Relaxed point defects in ScCu (Pnma)

Each is one defect in a periodic cell, named by the atoms that it adds and removes. Nearby atoms may have rearranged, and its site needn't be the most stable one. Unless it was free, the lattice is the bulk crystal's, which may come from another functional.

One Sc vacancy (Cu24Sc23), relaxed in r2SCAN:
47
Lattice="-6.5319 -4.3157 5.0018 0 8.6314 -10.0036 0 -8.6314 -5.0018" pbc="T T T"
Cu -0.061 -1.001 -13.343
Sc -1.216 -1.075 -10.821
Cu -3.128 1.05 -10.759
Sc -1.206 3.194 -10.809
Cu -3.115 -3.224 -10.698
Cu -3.504 -1.117 -9.311
Cu -5.076 -3.215 -9.055
Cu -0.203 -5.36 -8.271
Sc -2.087 -3.243 -8.258
Sc -2.084 1.051 -8.298
Sc -2.022 5.453 -8.262
Cu -0.214 -1.095 -8.223
Cu -0.209 3.229 -8.237
Cu -6.263 -3.256 -6.879
Sc -4.457 -5.373 -6.754
Sc -4.47 -1.136 -6.761
Cu -6.302 1.085 -6.794
Sc -4.529 3.335 -6.745
Cu -3.121 -7.563 -5.766
Sc -1.208 -5.506 -5.808
Sc -1.236 -1.055 -5.788
Cu -3.144 1.106 -5.767
Sc -1.271 3.258 -5.821
Cu -2.998 -3.27 -5.682
Cu -3.431 -5.415 -4.291
Sc -5.314 -3.248 -4.272
Cu -3.435 -1.095 -4.294
Sc -5.315 1.033 -4.257
Cu -3.564 3.286 -4.321
Sc -5.304 -7.55 -4.193
Sc -2.036 -7.579 -3.292
Cu -0.094 -5.482 -3.31
Sc -2.005 -3.305 -3.251
Cu -0.208 -1.096 -3.264
Sc -2.023 1.123 -3.339
Cu -6.374 -7.581 -1.753
Cu -6.36 -3.228 -1.813
Sc -4.479 -1.1 -1.751
Cu -6.253 1.091 -1.804
Sc -4.522 -9.784 -1.729
Sc -4.487 -5.385 -1.732
Sc -1.232 -1.009 -0.828
Cu -3.041 -3.233 -0.703
Cu -3.426 -5.371 0.72
Cu -3.469 -1.087 0.709
Sc -5.302 -7.524 0.769
Sc -5.334 -3.227 0.752

One Cu vacancy (Cu23Sc24), relaxed in r2SCAN:
47
Lattice="-6.5319 -4.3157 5.0018 0 8.6314 -10.0036 0 -8.6314 -5.0018" pbc="T T T"
Cu -0.165 -1.128 -13.243
Sc -1.235 -1.054 -10.799
Sc -1.229 3.197 -10.784
Cu -3.102 -3.231 -10.707
Cu -3.086 1.078 -10.716
Cu -3.471 -1.084 -9.283
Sc -5.324 -3.235 -9.177
Sc -2.039 -3.229 -8.281
Sc -2.054 1.074 -8.263
Sc -2.045 5.381 -8.256
Cu -0.182 -5.391 -8.209
Cu -0.179 -1.06 -8.246
Cu -0.183 3.211 -8.239
Cu -6.354 1.078 -6.764
Sc -4.46 -5.414 -6.745
Sc -4.465 -1.075 -6.746
Sc -4.489 3.233 -6.719
Sc -1.218 -5.402 -5.766
Sc -1.214 -1.075 -5.771
Sc -1.217 3.236 -5.769
Cu -3.06 -7.55 -5.688
Cu -3.031 -3.243 -5.719
Cu -3.071 1.072 -5.702
Cu -3.46 -5.388 -4.289
Cu -3.457 -1.094 -4.295
Cu -3.462 3.24 -4.281
Sc -5.303 -7.54 -4.223
Sc -5.295 -3.243 -4.246
Sc -5.299 1.045 -4.229
Sc -1.976 -7.547 -3.259
Sc -2.035 1.074 -3.256
Cu -0.178 -5.357 -3.227
Sc -2.058 -3.231 -3.246
Cu -0.191 -1.074 -3.196
Cu -6.348 -7.548 -1.778
Cu -6.322 -3.236 -1.802
Cu -6.336 1.074 -1.783
Sc -4.481 -9.695 -1.727
Sc -4.479 -5.4 -1.726
Sc -4.484 -1.078 -1.716
Sc -1.213 -1.065 -0.751
Cu -3.058 -3.242 -0.694
Cu -3.453 -5.392 0.724
Cu -3.445 -1.073 0.73
Sc -5.319 -7.536 0.79
Sc -5.307 -3.234 0.777
Cu -6.321 -3.232 3.239
